Relaxed surfaces of Ti5N4Ge (P63/mmc)

Miller indices refer to the conventional cell with roughly a = 3.0 Å, c = 27.6 Å. A slab's termination, or an adsorbate's site, needn't be the most stable one. Unless it was free, the lattice is the bulk crystal's, which may come from another functional.

A (10-13) slab (10 Ge, 40 N and 50 Ti atoms), relaxed in r2SCAN with the first 66 atoms held:
100
Lattice="2.9963 0 0 1.4981 28.744 0 0 0 31.6621" pbc="T T F"
Ti 1.498 8.377 11.929
N 1.498 14.747 11.925
Ti 1.498 27.829 12.011
Ti 2.996 25.23 12.178
Ti 1.498 22.632 12.346
N 2.996 6.969 12.432
Ti 2.996 13.339 12.427
Ti 2.996 20.106 12.534
Ti 1.498 5.617 12.95
N 1.498 11.926 12.928
N 1.498 0.024 13.173
Ge 2.996 3.379 13.219
N 1.498 26.181 13.344
Ti 2.996 10.507 13.427
N 2.996 23.577 13.51
Ge 2.996 17.634 13.635
N 1.498 20.99 13.681
N 1.498 9.088 13.926
Ti 1.498 15.397 13.904
Ti 2.996 0.908 14.321
Ti 2.996 7.674 14.427
N 2.996 14.045 14.422
Ti 2.996 27.126 14.509
Ti 1.498 24.528 14.676
Ti 2.996 21.929 14.844
N 1.498 6.266 14.93
Ti 1.498 12.637 14.925
Ti 1.498 19.403 15.031
Ti 2.996 4.914 15.448
N 2.996 11.223 15.426
Ge 1.498 2.677 15.717
N 1.498 28.065 15.671
N 2.996 25.478 15.842
Ti 1.498 9.804 15.925
N 1.498 22.874 16.008
Ge 1.498 16.932 16.133
N 2.996 20.287 16.179
N 2.996 8.385 16.424
Ti 2.996 14.694 16.402
Ti 1.498 0.205 16.819
Ti 1.498 6.972 16.925
N 1.498 13.342 16.92
Ti 1.498 26.423 17.006
Ti 2.996 23.825 17.174
Ti 1.498 21.227 17.341
N 2.996 5.564 17.428
Ti 2.996 11.934 17.423
Ti 2.996 18.7 17.529
Ti 1.498 4.211 17.946
N 1.498 10.52 17.924
Ge 2.996 1.974 18.215
N 2.996 27.363 18.169
N 1.498 24.775 18.34
Ti 2.996 9.101 18.423
N 2.996 22.172 18.506
Ge 2.996 16.229 18.631
N 1.498 19.584 18.676
N 1.498 7.682 18.922
Ti 1.498 13.992 18.9
Ti 1.498 28.246 19.316
Ti 2.996 6.269 19.423
N 2.996 12.639 19.418
Ti 2.996 25.72 19.504
Ti 1.498 23.122 19.672
N 1.498 4.861 19.925
Ti 1.498 11.231 19.921
Ti 2.996 21.584 7.549
Ti 1.498 24.064 7.617
Ge 2.996 19.059 8.323
N 2.996 25.046 8.535
N 1.498 22.349 8.686
Ti 1.498 16.764 9.063
N 2.996 15.428 9.358
Ti 1.498 25.9 9.831
Ti 2.996 23.296 9.878
Ti 1.498 14.082 10.038
Ti 1.498 20.779 10.032
N 2.996 12.599 10.406
N 2.996 26.98 10.803
Ti 1.498 11.223 11.048
N 1.498 24.289 11.034
Ge 1.498 18.371 11.08
N 2.996 21.664 11.189
N 2.996 9.768 11.334
Ti 2.996 16.111 11.432
Ti 2.996 3.503 20.414
N 2.996 9.839 20.515
N 1.498 26.663 20.657
Ge 1.498 1.236 20.783
Ti 1.498 8.384 20.803
N 2.996 23.983 20.854
N 2.996 7.011 21.444
Ti 1.498 5.526 21.812
Ti 2.996 27.583 21.805
Ti 1.498 25.07 21.883
N 2.996 4.181 22.489
Ti 1.498 2.844 22.785
N 2.996 25.883 23.17
Ge 2.996 0.596 23.654
Ti 1.498 26.831 24.068

A (10-16) slab (10 Ge, 40 N and 50 Ti atoms), relaxed in r2SCAN:
100
Lattice="2.9963 0 0 0 31.7492 0 0 0 26.4604" pbc="T T F"
N 0 22.054 7.535
Ge 1.498 15.181 7.952
Ti 1.498 17.748 7.988
N 1.498 11.476 8.331
Ti 0 12.838 8.336
Ti 0 20.313 8.297
N 0 27.157 8.269
Ti 1.498 22.724 8.528
N 1.498 8.513 8.658
Ti 0 10.02 8.675
N 1.498 5.58 8.846
Ge 1.498 30.679 8.791
Ti 0 7.041 8.916
N 1.498 2.592 9.059
Ti 0 4.121 9.126
Ti 1.498 27.898 9.129
N 0 18.286 9.179
Ti 0 25.419 9.166
Ti 0 1.23 9.286
N 1.498 20.905 9.613
N 0 23.472 9.998
Ti 0 16.42 10.168
N 1.498 26.077 10.395
Ti 1.498 11.616 10.512
Ti 1.498 18.948 10.543
N 0 10.195 10.682
Ge 0 13.878 10.654
Ti 1.498 8.72 10.831
N 0 7.229 10.903
Ti 0 21.596 10.925
Ti 1.498 5.731 11.015
Ge 0 29.381 11.047
N 0 4.243 11.132
Ti 1.498 2.747 11.235
N 0 1.268 11.32
Ti 1.498 24.113 11.368
N 1.498 17.047 11.467
Ti 1.498 31.578 11.495
Ti 0 26.643 11.717
N 0 19.638 11.902
N 1.498 22.206 12.304
Ti 1.498 15.218 12.455
N 0 24.809 12.68
Ti 0 10.348 12.755
Ti 0 17.682 12.815
N 1.498 8.906 12.924
Ti 0 7.404 13.025
Ge 1.498 12.572 12.995
N 1.498 5.915 13.127
Ti 0 4.423 13.23
Ti 1.498 20.297 13.23
N 1.498 2.93 13.333
Ti 0 1.442 13.435
Ge 1.498 28.023 13.465
N 1.498 31.688 13.537
Ti 0 22.913 13.645
Ti 0 30.246 13.705
N 0 15.785 13.78
Ti 1.498 25.377 14.005
N 1.498 18.388 14.156
N 0 20.957 14.558
Ti 0 13.952 14.744
Ti 1.498 9.016 14.966
N 1.498 23.547 14.994
N 0 7.577 15.14
Ti 1.498 16.481 15.093
Ti 1.498 6.099 15.226
N 0 4.602 15.328
Ti 1.498 3.114 15.445
Ge 0 11.213 15.414
Ti 0 18.999 15.535
Ti 1.498 0.125 15.63
N 0 1.616 15.557
Ge 0 26.717 15.806
N 0 30.4 15.778
Ti 1.498 21.646 15.918
Ti 1.498 28.978 15.949
N 1.498 14.517 16.066
Ti 0 24.175 16.292
N 0 17.123 16.462
N 1.498 19.69 16.848
Ti 0 7.615 17.174
Ti 0 4.724 17.334
Ti 1.498 12.697 17.332
Ti 0 15.175 17.294
N 0 22.309 17.282
N 1.498 6.253 17.401
Ti 0 1.804 17.544
N 1.498 3.265 17.615
Ge 1.498 9.915 17.669
N 1.498 0.332 17.803
Ti 0 30.574 17.786
Ti 1.498 17.87 17.933
Ti 0 27.756 18.124
N 1.498 29.119 18.13
N 0 13.437 18.192
Ti 0 20.281 18.164
Ti 1.498 22.847 18.473
Ge 1.498 25.414 18.508
N 0 18.541 18.925

A (10-17) slab (10 Ge, 40 N and 50 Ti atoms), relaxed in r2SCAN with the first 37 atoms held:
100
Lattice="2.9963 0 0 1.4981 33.099 0 0 0 25.0739" pbc="T T F"
N 2.996 0.224 10.911
Ti 2.996 28.827 11.064
N 1.498 24.331 11.216
Ti 1.498 31.355 11.688
N 2.996 26.849 11.835
Ti 2.996 17.507 11.91
Ge 1.498 3.409 11.968
Ti 2.996 14.568 12.05
N 1.498 16.062 11.996
Ti 1.498 22.411 12.025
Ti 2.996 11.566 12.148
N 1.498 13.069 12.101
Ti 2.996 8.563 12.247
N 1.498 10.062 12.196
Ti 1.498 0.721 12.272
N 1.498 7.069 12.301
Ge 1.498 19.722 12.329
Ti 2.996 5.624 12.387
N 1.498 29.381 12.462
Ti 2.996 24.875 12.608
N 2.996 31.899 13.081
Ti 1.498 27.403 13.233
N 2.996 22.907 13.385
Ti 2.996 29.931 13.858
N 1.498 25.425 14.004
Ge 2.996 1.986 14.137
Ti 1.498 16.083 14.08
Ti 1.498 13.144 14.219
N 2.996 14.638 14.165
Ti 2.996 20.987 14.194
Ti 1.498 10.142 14.318
N 2.996 11.645 14.27
Ti 1.498 7.139 14.416
N 2.996 8.638 14.365
Ti 1.498 32.396 14.441
N 2.996 5.645 14.47
Ge 2.996 18.298 14.498
Ti 2.996 1.048 7.536
Ge 1.498 6.311 7.466
N 1.498 18.909 7.604
Ge 1.498 22.686 7.587
N 1.498 15.904 7.746
Ti 2.996 20.278 7.726
N 2.996 29.613 7.68
N 1.498 12.944 7.811
Ti 2.996 17.426 7.843
Ti 1.498 25.271 7.799
Ti 1.498 3.595 7.925
N 1.498 9.946 7.912
Ti 2.996 14.403 7.936
Ti 2.996 11.47 8.04
Ti 2.996 8.577 8.072
N 1.498 32.323 8.203
Ti 2.996 27.847 8.333
Ti 1.498 30.364 8.63
N 1.498 1.668 8.728
N 2.996 25.715 9.021
Ti 2.996 32.783 9.539
Ge 2.996 4.871 9.735
N 1.498 28.286 9.683
N 2.996 17.48 9.842
Ti 1.498 18.923 9.784
N 2.996 14.495 9.925
Ti 1.498 15.993 9.913
Ti 2.996 23.779 9.885
N 2.996 11.493 10.048
Ti 1.498 12.988 9.984
Ti 2.996 2.144 10.105
N 2.996 8.505 10.119
Ti 1.498 9.982 10.094
Ge 2.996 21.197 10.115
Ti 1.498 7.05 10.218
N 2.996 30.802 10.266
Ti 1.498 26.276 10.425
Ti 1.498 4.213 14.528
N 2.996 27.95 14.651
Ti 1.498 23.473 14.795
N 1.498 30.484 15.279
Ti 2.996 25.998 15.389
N 1.498 21.443 15.573
Ti 2.996 14.558 16.215
N 2.996 24.025 16.184
Ti 2.996 11.665 16.272
Ti 1.498 28.419 16.263
Ti 2.996 8.725 16.366
N 1.498 13.184 16.391
Ti 2.996 5.697 16.473
N 1.498 10.187 16.491
Ti 2.996 30.898 16.538
Ti 2.996 2.845 16.576
N 1.498 7.226 16.564
Ti 1.498 19.527 16.625
Ge 1.498 0.435 16.68
N 1.498 4.211 16.704
N 1.498 26.433 16.705
Ge 1.498 16.785 16.809
Ti 2.996 21.978 16.889
N 2.996 29.155 17.252
Ti 1.498 24.624 17.381
N 2.996 20.167 17.572

A (10-18) slab (10 Ge, 40 N and 50 Ti atoms), relaxed in r2SCAN:
100
Lattice="2.9963 0 0 0 34.5911 0 0 0 24.5663" pbc="T T F"
Ge 1.498 31.377 7.218
Ti 1.498 19.483 7.563
N 0 23.975 7.593
Ti 1.498 28.535 7.637
N 1.498 0.422 7.919
Ti 0 33.642 7.988
N 1.498 3.425 8.068
N 1.498 17.621 8.098
Ti 0 1.938 8.175
N 1.498 6.371 8.236
Ti 0 22.192 8.165
Ti 0 4.869 8.312
N 1.498 9.375 8.294
N 1.498 26.726 8.27
Ti 0 7.878 8.436
Ti 0 10.732 8.502
Ge 1.498 13.134 8.464
Ti 1.498 24.686 8.615
Ti 1.498 15.743 8.763
N 0 20.051 8.766
Ge 0 29.81 9.388
Ti 0 18.055 9.485
N 1.498 22.568 9.516
Ti 0 27.04 9.574
Ti 1.498 31.964 9.998
N 0 33.418 10.013
Ti 1.498 0.305 10.102
N 0 16.018 10.084
Ti 1.498 20.533 10.15
N 0 1.81 10.18
Ti 1.498 3.302 10.238
N 0 25.084 10.224
N 0 4.806 10.305
Ti 1.498 6.299 10.412
N 0 7.786 10.436
Ti 1.498 9.229 10.462
Ti 0 14.062 10.807
N 1.498 18.534 10.907
Ge 0 11.455 10.971
Ti 0 23.104 10.952
Ti 1.498 16.49 11.514
Ge 1.498 28.192 11.511
N 0 21.044 11.605
Ti 1.498 25.485 11.638
N 1.498 31.824 12.049
Ti 0 30.38 12.063
Ti 0 33.326 12.132
N 1.498 0.228 12.207
N 1.498 14.492 12.184
Ti 0 1.723 12.283
Ti 0 19.019 12.283
N 1.498 3.219 12.359
Ti 0 4.712 12.435
N 1.498 23.546 12.383
N 1.498 6.214 12.518
Ti 0 7.658 12.503
Ti 1.498 12.553 12.929
N 0 16.994 12.961
Ge 1.498 9.846 13.055
Ti 1.498 21.548 13.052
Ti 0 14.934 13.614
Ge 0 26.583 13.596
N 1.498 19.504 13.66
Ti 0 23.976 13.759
Ti 1.498 28.809 14.104
N 0 30.252 14.13
Ti 1.498 31.739 14.154
Ti 1.498 0.145 14.328
N 0 12.954 14.342
N 0 33.232 14.261
N 0 1.637 14.386
Ti 1.498 17.505 14.417
Ti 1.498 3.142 14.464
N 0 22.02 14.482
N 0 4.62 14.554
Ti 1.498 6.074 14.568
Ti 0 10.998 14.992
N 1.498 15.47 15.05
Ti 0 19.983 15.082
Ge 0 8.228 15.178
N 0 17.987 15.8
Ti 1.498 22.295 15.803
Ti 1.498 13.352 15.951
Ge 1.498 24.903 16.102
Ti 0 27.306 16.064
Ti 0 30.16 16.13
N 1.498 11.312 16.296
N 1.498 28.663 16.272
N 1.498 31.667 16.33
Ti 0 33.169 16.254
Ti 0 1.509 16.392
Ti 0 15.846 16.401
N 1.498 0.022 16.498
N 1.498 20.417 16.468
N 1.498 3.025 16.647
Ti 0 4.396 16.578
Ti 1.498 9.503 16.929
N 0 14.063 16.973
Ti 1.498 18.555 17.004
Ge 1.498 6.661 17.349

A (0001) slab (8 Ge, 32 N and 40 Ti atoms), relaxed in r2SCAN:
80
Lattice="2.9963 0 0 0 10.3793 0 0 0 42.3698" pbc="T T F"
Ge 0 7.132 7.349
Ge 1.498 9.452 7.313
Ti 1.498 0.823 9.432
Ti 1.498 6.071 9.409
Ti 0 3.459 9.454
Ti 0 8.653 9.55
N 1.498 2.602 10.547
N 0 0.022 10.603
N 0 5.172 10.557
N 1.498 7.752 10.619
Ti 0 1.739 11.784
Ti 1.498 4.322 11.783
Ti 0 6.896 11.816
Ti 1.498 9.518 11.846
N 1.498 0.871 13.045
N 0 3.462 13.042
N 1.498 6.042 13.05
N 0 8.639 13.06
Ti 1.498 2.588 14.272
Ti 0 5.177 14.276
Ti 1.498 7.787 14.285
Ti 0 10.378 14.282
N 0 1.729 15.493
N 1.498 4.319 15.493
N 0 6.914 15.495
N 1.498 9.512 15.497
Ti 1.498 0.862 16.726
Ti 0 3.457 16.727
Ti 1.498 6.05 16.732
Ti 0 8.646 16.737
N 1.498 2.591 17.949
N 0 5.185 17.952
N 1.498 7.78 17.951
N 0 10.378 17.951
Ti 0 1.725 19.106
Ti 1.498 4.32 19.102
Ti 0 6.918 19.103
Ti 1.498 9.513 19.105
Ge 1.498 0.86 21.185
Ge 0 3.458 21.184
Ge 1.498 6.05 21.184
Ge 0 8.647 21.186
Ti 0 1.729 23.267
Ti 1.498 4.323 23.265
Ti 0 6.915 23.263
Ti 1.498 9.51 23.268
N 1.498 2.591 24.419
N 0 5.189 24.418
N 1.498 7.781 24.421
N 0 10.375 24.418
Ti 1.498 0.86 25.637
Ti 0 3.457 25.633
Ti 1.498 6.052 25.643
Ti 0 8.646 25.643
N 0 1.724 26.875
N 1.498 4.322 26.873
N 0 6.919 26.877
N 1.498 9.509 26.876
Ti 1.498 2.598 28.084
Ti 0 5.189 28.088
Ti 1.498 7.778 28.098
Ti 0 10.367 28.094
N 1.498 0.852 29.32
N 0 3.449 29.31
N 1.498 6.061 29.325
N 0 8.651 29.328
Ti 1.498 4.328 30.523
Ti 0 1.707 30.554
Ti 0 6.929 30.586
Ti 1.498 9.511 30.587
N 1.498 2.562 31.751
N 0 5.212 31.767
N 1.498 7.792 31.823
N 0 10.362 31.813
Ti 0 3.463 32.82
Ti 1.498 6.013 32.938
Ti 0 8.649 32.915
Ti 1.498 0.882 32.96
Ge 0 1.942 35.021
Ge 1.498 4.263 35.057
